Relaxed structures: I4/mcm RbN3(100) on R-3m SnSb2Te4(0001)

2 cells of RbN3(100) on 6 of SnSb2Te4(0001), with [001] along [10-10]; the film is strained by +3.9% and +2.0% in the plane and −2.4% along its normal. The learned potential PET-MAD placed the film on the substrate, for up to three pairs of terminations. DFT then relaxed up to 6 Å on each side of the interface, with the rest of the substrate held and the rest of the film rigid, and the same atoms of each slab alone.

The interface (72 N, 24 Rb, 24 Sb, 12 Sn and 48 Te atoms), relaxed in r2SCAN+rVV10:
180
Lattice="0 7.5049 0 -12.9988 0 0 0 0 60.48" pbc="T T F"
Te -10.831 1.255 7.905
Te -6.498 1.255 7.905
Te -2.165 1.255 7.905
Te -12.997 5.007 7.905
Te -8.664 5.007 7.905
Te -4.331 5.007 7.905
Sb -12.995 0.007 9.57
Sb -8.662 0.007 9.57
Sb -4.329 0.007 9.57
Sb -10.828 3.759 9.57
Sb -6.495 3.759 9.57
Sb -2.162 3.759 9.57
Te -8.668 2.504 11.553
Te -4.335 2.504 11.553
Te -0.002 2.504 11.553
Te -10.834 6.256 11.553
Te -6.501 6.256 11.553
Te -2.168 6.256 11.553
Sn -10.832 1.251 13.426
Sn -6.499 1.251 13.426
Sn -2.167 1.251 13.426
Sn -8.666 5.003 13.426
Sn -4.333 5.003 13.426
Sn 0 5.003 13.426
Te -8.666 0 15.307
Te -4.333 0 15.307
Te 0 0 15.307
Te -10.832 3.752 15.307
Te -6.499 3.752 15.307
Te -2.167 3.752 15.307
Sb -8.666 2.502 17.282
Sb -4.333 2.502 17.282
Sb 0 2.502 17.282
Sb -10.832 6.254 17.282
Sb -6.499 6.254 17.282
Sb -2.167 6.254 17.282
Te -10.832 1.251 18.94
Te -6.499 1.251 18.94
Te -2.167 1.251 18.94
Te -8.666 5.003 18.94
Te -4.333 5.003 18.94
Te 0 5.003 18.94
Te -8.666 0 22.016
Te -4.333 0 22.016
Te 0 0 22.016
Te -10.832 3.752 22.016
Te -6.499 3.752 22.016
Te -2.167 3.752 22.016
Sb -8.666 2.502 23.674
Sb -4.333 2.502 23.674
Sb 0 2.502 23.674
Sb -10.832 6.254 23.674
Sb -6.499 6.254 23.674
Sb -2.167 6.254 23.674
Te -10.832 1.251 25.649
Te -6.499 1.251 25.649
Te -2.167 1.251 25.649
Te -8.666 5.003 25.649
Te -4.333 5.003 25.649
Te 0 5.003 25.649
Sn -8.666 0 27.529
Sn -4.333 0 27.529
Sn 0 0 27.529
Sn -10.832 3.752 27.529
Sn -6.499 3.752 27.529
Sn -2.167 3.752 27.529
Te -8.666 2.511 29.429
Te -4.33 2.49 29.435
Te -0.002 2.491 29.404
Te -10.835 6.248 29.434
Te -2.166 6.239 29.408
Te -6.495 6.263 29.425
Sb -10.835 1.236 31.397
Sb -6.507 1.292 31.404
Sb -2.158 1.282 31.383
Sb -8.654 5.032 31.409
Sb -4.335 4.988 31.388
Sb -0.006 5.049 31.383
Te -4.335 0.007 33.011
Te -10.828 3.775 33.013
Te -8.666 0.045 33.06
Te -2.164 3.726 33.054
Te -6.501 3.791 33.071
Te -12.992 7.484 33.069
N -6.352 1.75 35.827
N -12.85 2.031 35.8
N -8.434 5.537 35.834
N -1.94 5.753 35.809
Rb -10.657 0.022 36.428
N -7.345 1.813 36.441
N -0.84 1.979 36.423
Rb -4.162 3.776 36.422
N -7.44 5.588 36.448
N -0.949 5.708 36.429
Rb -4.129 0.023 36.694
Rb -10.637 3.775 36.694
N -8.348 1.873 37.071
N -1.838 1.93 37.061
N -6.436 5.634 37.078
N -12.947 5.668 37.065
N -11.52 1.791 38.772
N -5.016 2.004 38.775
N -3.274 5.541 38.772
N -9.775 5.76 38.776
Rb -7.383 0.039 39.393
Rb -0.907 0.01 39.394
Rb -7.406 3.79 39.395
Rb -0.885 3.761 39.395
N -10.675 1.844 39.592
N -4.172 1.955 39.595
N -4.116 5.595 39.594
N -10.618 5.71 39.597
N -9.825 1.9 40.405
N -3.321 1.903 40.408
N -11.468 5.657 40.411
N -4.963 5.652 40.41
N -6.84 1.899 41.632
N -0.341 1.899 41.632
N -7.957 5.655 41.624
N -1.458 5.655 41.624
Rb -10.636 0.023 42.665
Rb -4.137 0.023 42.665
N -7.397 1.901 42.666
N -0.897 1.901 42.666
Rb -10.637 3.779 42.664
Rb -4.138 3.779 42.664
N -7.405 5.656 42.661
N -0.906 5.656 42.661
N -7.953 1.902 43.7
N -1.454 1.902 43.7
N -6.853 5.654 43.697
N -0.353 5.654 43.697
N -11.207 1.903 44.678
N -4.708 1.903 44.678
N -10.09 5.651 44.686
N -3.591 5.651 44.686
Rb -7.387 0.026 45.717
Rb -0.888 0.026 45.717
N -10.655 1.903 45.715
N -4.155 1.903 45.715
Rb -7.387 3.775 45.719
Rb -0.887 3.775 45.719
N -10.647 5.653 45.72
N -4.147 5.653 45.72
N -10.102 1.902 46.751
N -3.603 1.902 46.751
N -11.203 5.655 46.754
N -4.704 5.655 46.754
N -6.84 1.899 47.739
N -0.341 1.899 47.739
N -7.957 5.655 47.731
N -1.458 5.655 47.731
N -7.554 1.901 48.671
N -1.055 1.901 48.671
N -7.25 5.656 48.668
N -0.751 5.656 48.668
Rb -10.658 0.028 48.946
Rb -4.158 0.028 48.946
Rb -10.656 3.776 48.944
Rb -4.156 3.776 48.944
N -8.276 1.901 49.601
N -1.777 1.901 49.601
N -6.534 5.657 49.602
N -0.035 5.657 49.602
N -9.715 5.651 51.242
N -3.216 5.651 51.242
N -11.595 1.905 51.255
N -5.096 1.905 51.255
Rb -7.402 0.021 51.842
Rb -0.902 0.021 51.842
Rb -7.408 3.78 51.843
Rb -0.909 3.78 51.843
N -10.605 1.901 51.906
N -4.105 1.901 51.906
N -10.701 5.649 51.9
N -4.202 5.649 51.9
N -9.624 1.895 52.539
N -3.125 1.895 52.539
N -11.678 5.648 52.538
N -5.179 5.648 52.538

The strained slab of I4/mcm RbN3(100) alone (72 N and 24 Rb atoms), relaxed in r2SCAN+rVV10:
96
Lattice="0 7.5049 0 -12.9988 0 0 0 0 30.24" pbc="T T F"
N -12.845 1.894 6.746
N -6.345 1.896 6.747
N -8.431 5.647 6.751
N -1.931 5.649 6.751
N -7.329 1.898 7.377
N -0.83 1.898 7.377
N -7.446 5.649 7.38
N -0.947 5.65 7.38
Rb -10.636 0.022 7.467
Rb -4.137 0.022 7.468
Rb -10.64 3.774 7.467
Rb -4.14 3.774 7.467
N -8.324 1.901 8.024
N -1.825 1.901 8.024
N -12.949 5.651 8.026
N -6.449 5.651 8.026
N -11.496 1.898 9.704
N -4.997 1.899 9.704
N -9.787 5.652 9.703
N -3.287 5.652 9.704
Rb -7.392 0.025 10.349
Rb -0.892 0.025 10.348
Rb -7.392 3.777 10.351
Rb -0.892 3.777 10.351
N -10.664 1.9 10.538
N -4.165 1.901 10.538
N -10.619 5.654 10.538
N -4.119 5.654 10.538
N -9.827 1.902 11.366
N -3.328 1.902 11.366
N -11.456 5.655 11.366
N -4.956 5.656 11.366
N -6.842 1.9 12.605
N -0.342 1.9 12.605
N -7.959 5.656 12.597
N -1.46 5.656 12.597
Rb -10.638 0.024 13.638
Rb -4.138 0.024 13.638
N -7.398 1.902 13.639
N -0.899 1.902 13.639
Rb -10.639 3.78 13.636
Rb -4.139 3.78 13.636
N -7.407 5.657 13.634
N -0.907 5.657 13.634
N -7.955 1.903 14.673
N -1.455 1.903 14.673
N -6.854 5.655 14.67
N -0.355 5.655 14.67
N -11.209 1.904 15.65
N -4.709 1.904 15.65
N -10.092 5.652 15.658
N -3.592 5.652 15.658
Rb -7.389 0.027 16.69
Rb -0.89 0.027 16.69
N -10.656 1.904 16.687
N -4.157 1.904 16.687
Rb -7.388 3.776 16.691
Rb -0.889 3.776 16.691
N -10.648 5.654 16.692
N -4.149 5.654 16.692
N -10.104 1.903 17.723
N -3.604 1.903 17.723
N -11.204 5.656 17.727
N -4.705 5.656 17.727
N -6.842 1.9 18.712
N -0.342 1.9 18.712
N -7.959 5.656 18.704
N -1.46 5.656 18.704
N -7.556 1.902 19.644
N -1.056 1.902 19.644
N -7.252 5.657 19.641
N -0.752 5.657 19.641
Rb -10.659 0.03 19.919
Rb -4.16 0.03 19.919
Rb -10.657 3.777 19.916
Rb -4.158 3.777 19.916
N -8.278 1.902 20.573
N -1.778 1.902 20.573
N -6.536 5.658 20.575
N -0.036 5.658 20.575
N -11.597 1.906 22.227
N -5.097 1.906 22.227
N -9.717 5.652 22.214
N -3.217 5.652 22.214
Rb -7.403 0.022 22.814
Rb -0.904 0.022 22.814
Rb -7.41 3.781 22.815
Rb -0.91 3.781 22.815
N -10.606 1.902 22.879
N -4.107 1.902 22.879
N -10.703 5.65 22.872
N -4.204 5.65 22.872
N -9.626 1.896 23.511
N -3.126 1.896 23.511
N -11.68 5.649 23.511
N -5.18 5.649 23.511
